Relaxed crystal structures

CaDyAlO4 (I4mm), relaxed in r2SCAN:
{"group": "I4mm", "cell": {"a": 3.636, "c": 11.781}, "sites": [["Al", "2a", 0, 0, 0], ["Dy", "2a", 0, 0, 0.3536], ["Ca", "2a", 0, 0, 0.6382], ["O", "2a", 0, 0, 0.1644], ["O", "2a", 0, 0, 0.8272], ["O", "4b", 0, 0.5, 0.989]]}

Ba2DyMoO6 (Fm-3m), relaxed in r2SCAN:
{"group": "Fm-3m", "cell": {"a": 8.4}, "sites": [["Ba", "8c", 0.25, 0.25, 0.25], ["Dy", "4a", 0, 0, 0], ["Mo", "4b", 0.5, 0.5, 0.5], ["O", "24e", 0.2656, 0, 0]]}

Ba2TmTaO6 (I4/m), relaxed in r2SCAN:
{"group": "I4/m", "cell": {"a": 5.936, "c": 8.402}, "sites": [["Ba", "4d", 0, 0.5, 0.25], ["Tm", "2a", 0, 0, 0], ["Ta", "2b", 0, 0, 0.5], ["O", "4e", 0, 0, 0.2624], ["O", "8h", 0.2721, 0.2527, 0]]}

DyMoO4 (I41/a), relaxed in r2SCAN:
{"group": "I4_1/a", "origin": 2, "cell": {"a": 5.186, "c": 11.045}, "sites": [["Dy", "4b", 0, 0.25, 0.625], ["Mo", "4a", 0, 0.25, 0.125], ["O", "16f", 0.1716, 0.9924, 0.2078]]}
